Relaxed structures from a DFT study of Pt on Si's site in SiC (P63mc); 4H polytype, hexagonal (h) Si site

They can include metastable forms, forms that only their symmetry keeps from distorting, and reference structures, such as a clean host or a free molecule. Many lattices were held, and may come from another functional.

A supercell with the defect (36 C, 1 Pt and 35 Si atoms, charge +2), relaxed in r2SCAN:
72
Lattice="9.228 0 0 4.614 7.9917 0 0 0 10.0714" pbc="T T T"
C 1.635 2.719 1.838
C 7.592 2.721 1.838
C 4.613 7.879 1.838
C 4.613 2.673 1.878
C 3.084 5.323 1.878
C 6.143 5.323 1.878
C 9.228 5.332 1.886
C 7.693 7.989 1.886
C 10.762 7.99 1.886
Si 3.116 1.748 2.542
Si 6.112 1.749 2.541
Pt 9.227 1.776 2.494
Si 4.613 4.44 2.532
Si 7.693 4.489 2.542
Si 10.762 4.487 2.541
Si 6.195 7.083 2.541
Si 9.228 7.104 2.524
Si 12.259 7.082 2.542
C 3.082 1.774 4.416
C 6.147 1.774 4.415
C 4.613 4.44 4.416
C 7.688 4.446 4.416
C 10.766 4.445 4.415
C 6.155 7.101 4.415
C 9.228 7.104 4.411
C 12.299 7.099 4.416
C 9.228 1.776 4.515
Si 4.614 2.668 5.045
Si 3.079 5.325 5.045
Si 6.147 5.326 5.045
Si 9.227 5.335 5.048
Si 7.696 7.988 5.048
Si 10.759 7.988 5.048
Si 1.58 2.688 5.054
Si 7.648 2.689 5.054
Si 4.613 7.943 5.054
C 0 0 6.929
C 1.538 2.664 6.928
C 4.614 2.662 6.925
C 7.689 2.664 6.929
C 6.153 5.329 6.925
C 9.228 5.331 6.924
C 12.302 5.329 6.925
C 7.692 7.99 6.924
C 10.763 7.99 6.924
Si 1.546 0.883 7.541
Si 7.681 0.883 7.541
Si 3.084 3.556 7.545
Si 6.144 3.557 7.545
Si 9.228 3.562 7.541
Si 4.613 6.206 7.545
Si 4.614 0.886 7.554
Si 7.691 6.217 7.554
Si 10.764 6.216 7.554
C 1.542 0.885 9.437
C 4.613 0.887 9.448
C 7.685 0.886 9.437
C 3.085 3.557 9.441
C 6.142 3.557 9.441
C 9.228 3.557 9.437
C 4.613 6.205 9.441
C 7.69 6.216 9.448
C 10.765 6.216 9.448
Si 1.541 2.665 10.001
Si 7.687 2.666 10.001
Si 4.613 7.988 10.001
Si 4.614 2.657 10.06
Si 6.157 5.331 10.06
Si 9.228 5.333 10.064
Si 12.298 5.331 10.06
Si 7.694 7.989 10.064
Si 10.761 7.989 10.064

A supercell with the defect (128 C, 1 Pt and 127 Si atoms, charge +2), relaxed in r2SCAN:
256
Lattice="12.304 0 0 6.152 10.6556 0 0 0 20.1428" pbc="T T T"
C 1.648 2.726 1.838
C 10.663 2.715 1.839
C 6.146 10.543 1.839
C 4.626 2.671 1.88
C 7.68 2.671 1.881
C 3.088 5.335 1.881
C 6.153 5.329 1.886
C 9.219 5.333 1.883
C 12.302 5.332 1.887
C 4.616 7.98 1.881
C 7.69 7.982 1.883
C 10.764 7.99 1.886
C 13.84 7.99 1.887
C 15.37 10.649 1.886
C 9.231 10.651 1.887
C 12.302 10.654 1.887
Si 3.129 1.749 2.543
Si 9.179 1.747 2.541
Si 6.154 1.765 2.529
Pt 12.313 1.783 2.494
Si 4.622 4.445 2.527
Si 7.687 4.446 2.526
Si 10.756 4.492 2.536
Si 13.847 4.498 2.542
Si 6.155 7.099 2.525
Si 9.231 7.106 2.523
Si 12.302 7.115 2.523
Si 15.372 7.11 2.528
Si 7.73 9.734 2.536
Si 16.87 9.74 2.54
Si 10.775 9.76 2.523
Si 13.83 9.76 2.524
C 3.086 1.776 4.419
C 6.154 1.775 4.414
C 9.222 1.775 4.418
C 4.616 4.442 4.415
C 7.691 4.441 4.414
C 10.764 4.447 4.416
C 13.847 4.449 4.419
C 6.153 7.104 4.414
C 9.23 7.105 4.412
C 12.305 7.106 4.414
C 15.38 7.106 4.414
C 7.695 9.763 4.416
C 10.768 9.768 4.414
C 13.842 9.768 4.414
C 16.914 9.763 4.418
C 12.306 1.778 4.519
Si 7.68 2.669 5.049
Si 3.086 5.336 5.05
Si 6.153 5.329 5.046
Si 9.219 5.335 5.049
Si 4.614 7.981 5.049
Si 7.692 7.981 5.048
Si 10.767 7.992 5.046
Si 13.841 7.993 5.047
Si 12.304 10.654 5.047
Si 1.583 2.69 5.065
Si 4.626 2.669 5.05
Si 10.723 2.69 5.063
Si 12.304 5.337 5.053
Si 6.153 10.605 5.062
Si 9.236 10.65 5.053
Si 15.372 10.651 5.054
C 0 0 6.933
C 3.077 -0.001 6.928
C 6.152 0 6.927
C 9.227 -0.001 6.929
C 1.539 2.664 6.935
C 4.616 2.664 6.928
C 7.689 2.664 6.927
C 10.766 2.664 6.934
C 3.077 5.329 6.928
C 6.152 5.328 6.927
C 9.227 5.329 6.927
C 12.304 5.329 6.928
C 4.613 7.991 6.927
C 7.691 7.991 6.927
C 10.766 7.992 6.926
C 13.842 7.992 6.926
Si 1.543 0.884 7.566
Si 4.616 0.887 7.564
Si 7.686 0.887 7.564
Si 10.76 0.884 7.566
Si 3.085 3.557 7.568
Si 6.151 3.553 7.565
Si 9.218 3.557 7.567
Si 12.303 3.557 7.567
Si 4.615 6.214 7.565
Si 7.688 6.214 7.565
Si 10.764 6.217 7.564
Si 13.842 6.217 7.564
Si 6.151 8.868 7.566
Si 9.229 8.876 7.564
Si 12.303 8.879 7.563
Si 15.377 8.876 7.564
C 1.536 0.886 9.45
C 4.612 0.886 9.451
C 7.688 0.886 9.45
C 10.764 0.886 9.45
C 3.074 3.55 9.452
C 6.15 3.55 9.451
C 9.226 3.55 9.451
C 12.302 3.55 9.45
C 4.612 6.214 9.451
C 7.688 6.214 9.451
C 10.764 6.214 9.45
C 13.84 6.214 9.45
C 6.15 8.878 9.451
C 9.226 8.878 9.45
C 12.302 8.878 9.45
C 15.378 8.878 9.45
Si 1.537 2.663 10.077
Si 4.614 2.662 10.077
Si 7.688 2.662 10.077
Si 10.765 2.663 10.077
Si 6.151 5.327 10.077
Si 9.227 5.329 10.077
Si 12.303 5.329 10.077
Si 15.379 5.329 10.077
Si 7.69 7.99 10.077
Si 10.766 7.991 10.076
Si 13.84 7.991 10.076
Si 16.915 7.99 10.077
Si 6.151 10.654 10.077
Si 9.228 10.654 10.076
Si 12.303 10.654 10.076
Si 15.377 10.654 10.076
C 0 0 11.96
C 3.076 0 11.96
C 6.152 0 11.96
C 9.228 0 11.96
C 1.538 2.664 11.96
C 4.614 2.664 11.961
C 7.69 2.664 11.96
C 10.766 2.664 11.96
C 3.076 5.328 11.961
C 6.152 5.328 11.961
C 9.228 5.328 11.96
C 12.304 5.328 11.96
C 4.614 7.992 11.96
C 7.69 7.992 11.96
C 10.766 7.992 11.96
C 13.842 7.992 11.96
Si 3.077 1.776 12.588
Si 6.153 1.776 12.589
Si 9.228 1.776 12.588
Si 12.305 1.777 12.587
Si 4.615 4.441 12.589
Si 7.691 4.441 12.589
Si 10.767 4.441 12.588
Si 13.843 4.441 12.588
Si 6.153 7.104 12.589
Si 9.229 7.105 12.589
Si 12.305 7.105 12.589
Si 15.38 7.105 12.589
Si 7.691 9.768 12.588
Si 10.767 9.768 12.589
Si 13.842 9.768 12.589
Si 16.918 9.768 12.588
C 3.079 1.777 14.482
C 6.154 1.777 14.483
C 9.23 1.777 14.482
C 12.306 1.778 14.482
C 4.616 4.442 14.483
C 7.692 4.442 14.483
C 10.768 4.442 14.482
C 13.844 4.442 14.482
C 6.154 7.106 14.483
C 9.231 7.106 14.483
C 12.306 7.106 14.483
C 15.382 7.106 14.483
C 7.693 9.769 14.482
C 10.769 9.769 14.483
C 13.843 9.769 14.482
C 16.92 9.769 14.482
Si 0.001 0 15.095
Si 3.079 0 15.098
Si 6.153 0 15.101
Si 9.227 0 15.098
Si 1.54 2.665 15.095
Si 4.616 2.664 15.098
Si 7.691 2.664 15.099
Si 10.767 2.665 15.095
Si 3.077 5.33 15.098
Si 6.153 5.329 15.101
Si 9.229 5.33 15.099
Si 12.305 5.331 15.098
Si 4.615 7.993 15.099
Si 7.692 7.992 15.099
Si 10.768 7.993 15.102
Si 13.843 7.993 15.101
C 0 -0.001 16.99
C 6.152 0 16.994
C 1.54 2.665 16.99
C 4.617 2.663 16.991
C 7.689 2.663 16.992
C 10.765 2.665 16.99
C 3.076 5.331 16.991
C 6.153 5.329 16.993
C 9.228 5.33 16.992
C 12.304 5.331 16.991
C 4.613 7.992 16.992
C 7.692 7.991 16.992
C 10.767 7.992 16.994
C 13.842 7.992 16.994
C 9.231 10.654 16.991
C 15.377 10.654 16.99
Si 1.543 0.885 17.601
Si 4.615 0.886 17.616
Si 7.688 0.886 17.616
Si 10.76 0.884 17.6
Si 3.081 3.555 17.602
Si 6.152 3.553 17.615
Si 9.224 3.554 17.603
Si 12.304 3.557 17.601
Si 4.615 6.215 17.615
Si 7.689 6.215 17.616
Si 10.765 6.217 17.616
Si 13.841 6.217 17.616
Si 6.152 8.875 17.604
Si 9.229 8.878 17.616
Si 12.303 8.879 17.619
Si 15.378 8.878 17.616
C 1.54 0.884 19.508
C 4.612 0.886 19.518
C 7.687 0.886 19.517
C 10.758 0.883 19.505
C 3.087 3.558 19.507
C 6.151 3.552 19.515
C 9.216 3.557 19.51
C 12.302 3.554 19.508
C 4.614 6.214 19.515
C 7.688 6.214 19.517
C 10.764 6.214 19.518
C 13.84 6.214 19.518
C 6.151 8.866 19.511
C 9.226 8.878 19.518
C 12.302 8.878 19.518
C 15.377 8.877 19.517
Si 1.545 2.667 20.069
Si 4.62 2.661 20.129
Si 7.683 2.66 20.13
Si 10.759 2.663 20.071
Si 6.152 5.327 20.137
Si 9.226 5.334 20.134
Si 12.303 5.335 20.133
Si 15.38 5.334 20.13
Si 7.694 7.987 20.135
Si 10.767 7.992 20.137
Si 13.839 7.992 20.137
Si 16.912 7.988 20.131
Si 15.371 10.65 20.132
Si 6.149 10.65 20.071
Si 9.234 10.65 20.133
Si 12.303 10.652 20.137

A supercell with the defect (36 C, 1 Pt and 35 Si atoms, charge +2), relaxed in HSE06 with r2SCAN's correction to the forces for the k-mesh:
72
Lattice="9.2062 0 0 4.6031 7.9728 0 0 0 10.0483" pbc="T T T"
C 1.628 2.709 1.839
C 7.58 2.71 1.839
C 4.602 7.865 1.837
C 4.603 2.667 1.876
C 3.077 5.31 1.876
C 6.129 5.309 1.876
C 9.206 5.318 1.883
C 7.675 7.969 1.883
C 10.736 7.97 1.883
Si 3.114 1.744 2.539
Si 6.099 1.744 2.539
Pt 9.21 1.773 2.484
Si 4.605 4.431 2.529
Si 7.677 4.482 2.539
Si 10.739 4.481 2.539
Si 6.185 7.067 2.538
Si 9.208 7.088 2.52
Si 12.231 7.067 2.539
C 3.081 1.775 4.408
C 6.138 1.775 4.408
C 4.609 4.435 4.408
C 7.676 4.442 4.408
C 10.747 4.441 4.407
C 6.148 7.09 4.407
C 9.212 7.093 4.403
C 12.275 7.089 4.408
C 9.212 1.779 4.495
Si 3.078 -0.001 5.038
Si 1.58 2.685 5.043
Si 4.606 2.665 5.036
Si 7.632 2.686 5.044
Si 3.075 5.316 5.036
Si 6.136 5.317 5.036
Si 9.208 5.326 5.039
Si 4.605 7.928 5.043
Si 10.736 7.972 5.039
C 0 0 6.913
C 1.534 2.657 6.913
C 4.603 2.655 6.911
C 7.672 2.657 6.913
C 6.139 5.316 6.911
C 9.206 5.318 6.911
C 12.273 5.316 6.911
C 7.675 7.971 6.911
C 10.738 7.971 6.911
Si 1.54 0.878 7.525
Si 4.601 0.882 7.539
Si 7.661 0.879 7.525
Si 3.074 3.545 7.53
Si 6.127 3.546 7.53
Si 9.204 3.55 7.525
Si 4.6 6.19 7.53
Si 7.671 6.199 7.539
Si 10.737 6.199 7.539
C 1.532 0.877 9.416
C 4.596 0.88 9.428
C 7.66 0.878 9.416
C 3.071 3.543 9.421
C 6.123 3.543 9.422
C 9.201 3.543 9.417
C 4.597 6.185 9.421
C 7.666 6.196 9.429
C 10.734 6.196 9.429
Si 4.6 2.649 10.038
Si 1.535 2.656 9.976
Si 7.666 2.657 9.977
Si 6.139 5.316 10.038
Si 9.203 5.319 10.042
Si 12.266 5.316 10.038
Si 4.599 7.967 9.976
Si 7.673 7.967 10.042
Si 10.732 7.967 10.042

A supercell with the defect (36 C, 1 Pt and 35 Si atoms, charge +2), relaxed in PBEsol with r2SCAN's correction to the forces for the k-mesh:
72
Lattice="9.2371 0 0 4.6185 7.9995 0 0 0 10.0796" pbc="T T T"
C 1.628 2.716 1.844
C 7.608 2.72 1.843
C 4.617 7.894 1.845
C 4.617 2.675 1.882
C 3.087 5.327 1.882
C 6.149 5.327 1.881
C 9.237 5.337 1.888
C 7.701 7.997 1.888
C 10.773 7.997 1.888
Si 3.12 1.752 2.547
Si 6.123 1.752 2.545
Pt 9.236 1.778 2.496
Si 4.621 4.446 2.537
Si 7.705 4.493 2.546
Si 10.773 4.491 2.545
Si 6.203 7.094 2.546
Si 9.24 7.113 2.527
Si 12.275 7.092 2.547
C 3.092 1.782 4.423
C 6.16 1.782 4.421
C 4.625 4.45 4.422
C 7.703 4.457 4.422
C 10.784 4.456 4.421
C 6.169 7.113 4.422
C 9.243 7.117 4.415
C 12.317 7.112 4.423
C 9.244 1.783 4.507
Si 3.089 0 5.053
Si 6.154 0 5.053
Si 1.583 2.692 5.057
Si 4.623 2.674 5.051
Si 7.661 2.694 5.057
Si 3.085 5.334 5.051
Si 6.157 5.335 5.051
Si 9.24 5.344 5.053
Si 4.621 7.956 5.058
C 0.001 0 6.936
C 1.54 2.666 6.936
C 4.619 2.664 6.934
C 7.699 2.666 6.936
C 6.16 5.334 6.933
C 9.238 5.336 6.932
C 12.315 5.333 6.934
C 7.701 7.997 6.932
C 10.774 7.997 6.932
Si 1.546 0.881 7.549
Si 7.687 0.881 7.549
Si 9.236 3.563 7.548
Si 4.617 0.884 7.562
Si 3.085 3.556 7.553
Si 6.149 3.557 7.553
Si 4.616 6.211 7.553
Si 7.697 6.22 7.562
Si 10.773 6.22 7.562
C 1.537 0.879 9.446
C 7.685 0.881 9.446
C 9.231 3.557 9.445
C 4.611 0.882 9.458
C 3.081 3.555 9.451
C 6.142 3.555 9.451
C 4.611 6.206 9.451
C 7.691 6.216 9.457
C 10.769 6.217 9.457
Si 7.693 2.666 10.012
Si 10.773 2.663 10.013
Si 13.85 7.996 10.013
Si 4.615 2.657 10.071
Si 6.16 5.334 10.07
Si 9.233 5.337 10.073
Si 12.305 5.333 10.071
Si 7.698 7.994 10.074
Si 10.768 7.994 10.073
